Relaxed structures from a DFT study of GaN (P63mc); wurtzite structure, in compression along [2-1-10]

They can include metastable forms, forms that only their symmetry keeps from distorting, and reference structures, such as a clean host or a free molecule. Many lattices were held, and may come from another functional.

The crystal (GaN), relaxed in r2SCAN with its compressive strain held at 0.8% and its other strains free:
{"group": "Cmc2_1", "cell": {"a": 3.162, "b": 5.535, "c": 5.198}, "sites": [["Ga", "4a", 0, 0.3339, 0.0005], ["N", "4a", 0, 0.3342, 0.3765]]}

The crystal (GaN), relaxed in r2SCAN with its compressive strain held at 2% and its other strains free:
{"group": "Cmc2_1", "cell": {"a": 3.124, "b": 5.556, "c": 5.208}, "sites": [["Ga", "4a", 0, 0.3343, 0.001], ["N", "4a", 0, 0.3358, 0.376]]}

The crystal (GaN), relaxed in r2SCAN with its compressive strain held at 4% and its other strains free:
{"group": "Cmc2_1", "cell": {"a": 3.06, "b": 5.59, "c": 5.224}, "sites": [["Ga", "4a", 0, 0.1653, 0.5019], ["N", "4a", 0, 0.1614, 0.8751]]}

The crystal (GaN), relaxed in r2SCAN with its compressive strain held at 6% and its other strains free:
{"group": "Cmc2_1", "cell": {"a": 2.996, "b": 5.625, "c": 5.238}, "sites": [["Ga", "4a", 0, 0.3359, 0.0028], ["N", "4a", 0, 0.3409, 0.3742]]}

The crystal (GaN), relaxed in r2SCAN with its compressive strain held at 8% and its other strains free:
{"group": "Cmc2_1", "cell": {"a": 2.932, "b": 5.658, "c": 5.252}, "sites": [["Ga", "4a", 0, 0.3369, 0.0037], ["N", "4a", 0, 0.3433, 0.3733]]}

The crystal (GaN), relaxed in r2SCAN with its compressive strain held at 10% and its other strains free:
{"group": "Cmc2_1", "cell": {"a": 2.869, "b": 5.69, "c": 5.267}, "sites": [["Ga", "4a", 0, 0.3387, 0.0046], ["N", "4a", 0, 0.345, 0.3724]]}

The crystal (GaN), relaxed in r2SCAN with its compressive strain held at 12% and its other strains free:
{"group": "Cmc2_1", "cell": {"a": 2.805, "b": 5.722, "c": 5.281}, "sites": [["Ga", "4a", 0, 0.3399, 0.0056], ["N", "4a", 0, 0.3473, 0.3714]]}

The crystal (GaN), relaxed in r2SCAN with its compressive strain held at 14% and its other strains free:
{"group": "Cmc2_1", "cell": {"a": 2.741, "b": 5.748, "c": 5.295}, "sites": [["Ga", "4a", 0, 0.1589, 0.5067], ["N", "4a", 0, 0.1508, 0.8703]]}

The crystal (GaN), relaxed in r2SCAN with its compressive strain held at 16% and its other strains free:
{"group": "Cmc2_1", "cell": {"a": 2.677, "b": 5.783, "c": 5.308}, "sites": [["Ga", "4a", 0, 0.1571, 0.5076], ["N", "4a", 0, 0.1488, 0.8694]]}

The crystal (GaN), relaxed in r2SCAN with its compressive strain held at 18% and its other strains free:
{"group": "Cmc2_1", "cell": {"a": 2.614, "b": 5.816, "c": 5.32}, "sites": [["Ga", "4a", 0, 0.3441, 0.0085], ["N", "4a", 0, 0.3535, 0.3685]]}

The crystal (GaN), relaxed in r2SCAN with its compressive strain held at 20% and its other strains free:
{"group": "Cmc2_1", "cell": {"a": 2.55, "b": 5.843, "c": 5.332}, "sites": [["Ga", "4a", 0, 0.3449, 0.0094], ["N", "4a", 0, 0.3557, 0.3676]]}

The crystal (GaN), relaxed in r2SCAN with its compressive strain held at 22% and its other strains free:
{"group": "Cmc2_1", "cell": {"a": 2.486, "b": 5.868, "c": 5.346}, "sites": [["Ga", "4a", 0, 0.3482, 0.0104], ["N", "4a", 0, 0.3557, 0.3666]]}

The crystal (GaN), relaxed in r2SCAN with its compressive strain held at 24% and its other strains free:
{"group": "Cmc2_1", "cell": {"a": 2.422, "b": 5.906, "c": 5.36}, "sites": [["Ga", "4a", 0, 0.15, 0.511], ["N", "4a", 0, 0.1431, 0.866]]}

The crystal (GaN), relaxed in r2SCAN with its compressive strain held at 26% and its other strains free:
{"group": "Cmc2_1", "cell": {"a": 2.359, "b": 5.935, "c": 5.393}, "sites": [["Ga", "4a", 0, 0.1479, 0.5126], ["N", "4a", 0, 0.1418, 0.8644]]}

The crystal (GaN), relaxed in r2SCAN with its compressive strain held at 28% and its other strains free:
{"group": "Cmc2_1", "cell": {"a": 2.295, "b": 6.021, "c": 5.55}, "sites": [["Ga", "4a", 0, 0.3552, 0.0147], ["N", "4a", 0, 0.3582, 0.3623]]}

The crystal (GaN), relaxed in r2SCAN with its compressive strain held at 30% and its other strains free:
{"group": "Cmc2_1", "cell": {"a": 2.231, "b": 6.157, "c": 6.111}, "sites": [["Ga", "4a", 0, 0.3632, 0.0201], ["N", "4a", 0, 0.3552, 0.3569]]}

The crystal (GaN), relaxed in r2SCAN with its compressive strain held at 26.84% and its other strains free:
{"group": "Cmc2_1", "cell": {"a": 2.332, "b": 5.968, "c": 5.433}, "sites": [["Ga", "4a", 0, 0.1475, 0.5129], ["N", "4a", 0, 0.141, 0.8641]]}

The crystal (GaN), relaxed in r2SCAN with its compressive strain held at 27.42% and its other strains free:
{"group": "Cmc2_1", "cell": {"a": 2.313, "b": 5.985, "c": 5.448}, "sites": [["Ga", "4a", 0, 0.3534, 0.0134], ["N", "4a", 0, 0.3591, 0.3636]]}

The crystal (GaN), relaxed in PBEsol with its compressive strain held at 0.8% and its other strains free:
{"group": "Cmc2_1", "cell": {"a": 3.16, "b": 5.532, "c": 5.197}, "sites": [["Ga", "4a", 0, 0.3336, 0.0005], ["N", "4a", 0, 0.3344, 0.3765]]}

The crystal (GaN), relaxed in PBEsol with its compressive strain held at 2% and its other strains free:
{"group": "Cmc2_1", "cell": {"a": 3.122, "b": 5.554, "c": 5.207}, "sites": [["Ga", "4a", 0, 0.166, 0.5011], ["N", "4a", 0, 0.164, 0.8759]]}

The crystal (GaN), relaxed in PBEsol with its compressive strain held at 4% and its other strains free:
{"group": "Cmc2_1", "cell": {"a": 3.058, "b": 5.587, "c": 5.224}, "sites": [["Ga", "4a", 0, 0.3351, 0.002], ["N", "4a", 0, 0.3384, 0.375]]}

The crystal (GaN), relaxed in PBEsol with its compressive strain held at 6% and its other strains free:
{"group": "Cmc2_1", "cell": {"a": 2.995, "b": 5.623, "c": 5.239}, "sites": [["Ga", "4a", 0, 0.3361, 0.003], ["N", "4a", 0, 0.341, 0.374]]}

The crystal (GaN), relaxed in PBEsol with its compressive strain held at 8% and its other strains free:
{"group": "Cmc2_1", "cell": {"a": 2.931, "b": 5.656, "c": 5.254}, "sites": [["Ga", "4a", 0, 0.3373, 0.0039], ["N", "4a", 0, 0.3432, 0.3731]]}

The crystal (GaN), relaxed in PBEsol with its compressive strain held at 10% and its other strains free:
{"group": "Cmc2_1", "cell": {"a": 2.867, "b": 5.692, "c": 5.267}, "sites": [["Ga", "4a", 0, 0.3387, 0.0048], ["N", "4a", 0, 0.3455, 0.3722]]}

The crystal (GaN), relaxed in PBEsol with its compressive strain held at 12% and its other strains free:
{"group": "Cmc2_1", "cell": {"a": 2.803, "b": 5.72, "c": 5.283}, "sites": [["Ga", "4a", 0, 0.3405, 0.0058], ["N", "4a", 0, 0.347, 0.3712]]}

The crystal (GaN), relaxed in PBEsol with its compressive strain held at 14% and its other strains free:
{"group": "Cmc2_1", "cell": {"a": 2.74, "b": 5.758, "c": 5.294}, "sites": [["Ga", "4a", 0, 0.1588, 0.5068], ["N", "4a", 0, 0.1497, 0.8702]]}

The crystal (GaN), relaxed in PBEsol with its compressive strain held at 16% and its other strains free:
{"group": "Cmc2_1", "cell": {"a": 2.676, "b": 5.792, "c": 5.308}, "sites": [["Ga", "4a", 0, 0.3429, 0.0078], ["N", "4a", 0, 0.3524, 0.3692]]}

The crystal (GaN), relaxed in PBEsol with its compressive strain held at 18% and its other strains free:
{"group": "Cmc2_1", "cell": {"a": 2.612, "b": 5.815, "c": 5.324}, "sites": [["Ga", "4a", 0, 0.3451, 0.0088], ["N", "4a", 0, 0.3528, 0.3682]]}

The crystal (GaN), relaxed in PBEsol with its compressive strain held at 20% and its other strains free:
{"group": "Cmc2_1", "cell": {"a": 2.549, "b": 5.843, "c": 5.338}, "sites": [["Ga", "4a", 0, 0.3471, 0.0097], ["N", "4a", 0, 0.354, 0.3673]]}

The crystal (GaN), relaxed in PBEsol with its compressive strain held at 22% and its other strains free:
{"group": "Cmc2_1", "cell": {"a": 2.485, "b": 5.876, "c": 5.356}, "sites": [["Ga", "4a", 0, 0.3485, 0.0108], ["N", "4a", 0, 0.3561, 0.3662]]}

The crystal (GaN), relaxed in PBEsol with its compressive strain held at 24% and its other strains free:
{"group": "Cmc2_1", "cell": {"a": 2.421, "b": 5.911, "c": 5.377}, "sites": [["Ga", "4a", 0, 0.3501, 0.0116], ["N", "4a", 0, 0.3575, 0.3654]]}

The crystal (GaN), relaxed in PBEsol with its compressive strain held at 28% and its other strains free:
{"group": "Cmc2_1", "cell": {"a": 2.294, "b": 6.076, "c": 5.745}, "sites": [["Ga", "4a", 0, 0.357, 0.017], ["N", "4a", 0, 0.358, 0.36]]}

The crystal (GaN), relaxed in PBEsol with its compressive strain held at 27% and its other strains free:
{"group": "Cmc2_1", "cell": {"a": 2.326, "b": 6.006, "c": 5.527}, "sites": [["Ga", "4a", 0, 0.3546, 0.0144], ["N", "4a", 0, 0.3582, 0.3626]]}

The crystal (GaN), relaxed in PBEsol with its compressive strain held at 26% and its other strains free:
{"group": "Cmc2_1", "cell": {"a": 2.357, "b": 5.963, "c": 5.442}, "sites": [["Ga", "4a", 0, 0.3527, 0.013], ["N", "4a", 0, 0.3583, 0.364]]}

The crystal (GaN), relaxed in RPBE with its compressive strain held at 0.8% and its other strains free:
{"group": "Cmc2_1", "cell": {"a": 3.219, "b": 5.634, "c": 5.292}, "sites": [["Ga", "4a", 0, 0.3335, 0.0004], ["N", "4a", 0, 0.3344, 0.3766]]}

The crystal (GaN), relaxed in RPBE with its compressive strain held at 2% and its other strains free:
{"group": "Cmc2_1", "cell": {"a": 3.18, "b": 5.655, "c": 5.301}, "sites": [["Ga", "4a", 0, 0.3339, 0.0008], ["N", "4a", 0, 0.3359, 0.3762]]}

The crystal (GaN), relaxed in RPBE with its compressive strain held at 4% and its other strains free:
{"group": "Cmc2_1", "cell": {"a": 3.115, "b": 5.688, "c": 5.318}, "sites": [["Ga", "4a", 0, 0.1652, 0.5017], ["N", "4a", 0, 0.1617, 0.8753]]}

The crystal (GaN), relaxed in RPBE with its compressive strain held at 6% and its other strains free:
{"group": "Cmc2_1", "cell": {"a": 3.051, "b": 5.719, "c": 5.333}, "sites": [["Ga", "4a", 0, 0.1642, 0.5026], ["N", "4a", 0, 0.1595, 0.8744]]}

The crystal (GaN), relaxed in RPBE with its compressive strain held at 8% and its other strains free:
{"group": "Cmc2_1", "cell": {"a": 2.986, "b": 5.752, "c": 5.348}, "sites": [["Ga", "4a", 0, 0.337, 0.0036], ["N", "4a", 0, 0.3427, 0.3734]]}

The crystal (GaN), relaxed in RPBE with its compressive strain held at 10% and its other strains free:
{"group": "Cmc2_1", "cell": {"a": 2.921, "b": 5.785, "c": 5.358}, "sites": [["Ga", "4a", 0, 0.3378, 0.0044], ["N", "4a", 0, 0.3452, 0.3726]]}

The crystal (GaN), relaxed in RPBE with its compressive strain held at 12% and its other strains free:
{"group": "Cmc2_1", "cell": {"a": 2.856, "b": 5.817, "c": 5.372}, "sites": [["Ga", "4a", 0, 0.1606, 0.5055], ["N", "4a", 0, 0.1528, 0.8715]]}

The crystal (GaN), relaxed in RPBE with its compressive strain held at 14% and its other strains free:
{"group": "Cmc2_1", "cell": {"a": 2.791, "b": 5.844, "c": 5.384}, "sites": [["Ga", "4a", 0, 0.3405, 0.0063], ["N", "4a", 0, 0.349, 0.3707]]}

The crystal (GaN), relaxed in RPBE with its compressive strain held at 16% and its other strains free:
{"group": "Cmc2_1", "cell": {"a": 2.726, "b": 5.872, "c": 5.397}, "sites": [["Ga", "4a", 0, 0.3419, 0.0072], ["N", "4a", 0, 0.3507, 0.3698]]}

The crystal (GaN), relaxed in RPBE with its compressive strain held at 18% and its other strains free:
{"group": "Cmc2_1", "cell": {"a": 2.661, "b": 5.902, "c": 5.41}, "sites": [["Ga", "4a", 0, 0.1565, 0.5082], ["N", "4a", 0, 0.1476, 0.8688]]}

The crystal (GaN), relaxed in RPBE with its compressive strain held at 20% and its other strains free:
{"group": "Cmc2_1", "cell": {"a": 2.596, "b": 5.939, "c": 5.427}, "sites": [["Ga", "4a", 0, 0.3457, 0.0095], ["N", "4a", 0, 0.3547, 0.3675]]}

The crystal (GaN), relaxed in RPBE with its compressive strain held at 22% and its other strains free:
{"group": "Cmc2_1", "cell": {"a": 2.531, "b": 5.968, "c": 5.444}, "sites": [["Ga", "4a", 0, 0.347, 0.0103], ["N", "4a", 0, 0.3561, 0.3667]]}

The crystal (GaN), relaxed in RPBE with its compressive strain held at 24% and its other strains free:
{"group": "Cmc2_1", "cell": {"a": 2.466, "b": 6.006, "c": 5.466}, "sites": [["Ga", "4a", 0, 0.1506, 0.5114], ["N", "4a", 0, 0.1425, 0.8656]]}

The crystal (GaN), relaxed in RPBE with its compressive strain held at 28% and its other strains free:
{"group": "Cmc2_1", "cell": {"a": 2.337, "b": 6.193, "c": 5.803}, "sites": [["Ga", "4a", 0, 0.145, 0.516], ["N", "4a", 0, 0.1411, 0.861]]}

The crystal (GaN), relaxed in RPBE with its compressive strain held at 27% and its other strains free:
{"group": "Cmc2_1", "cell": {"a": 2.369, "b": 6.106, "c": 5.595}, "sites": [["Ga", "4a", 0, 0.3529, 0.0136], ["N", "4a", 0, 0.3588, 0.3634]]}

The crystal (GaN), relaxed in RPBE with its compressive strain held at 26% and its other strains free:
{"group": "Cmc2_1", "cell": {"a": 2.401, "b": 6.059, "c": 5.525}, "sites": [["Ga", "4a", 0, 0.3515, 0.0126], ["N", "4a", 0, 0.3585, 0.3644]]}
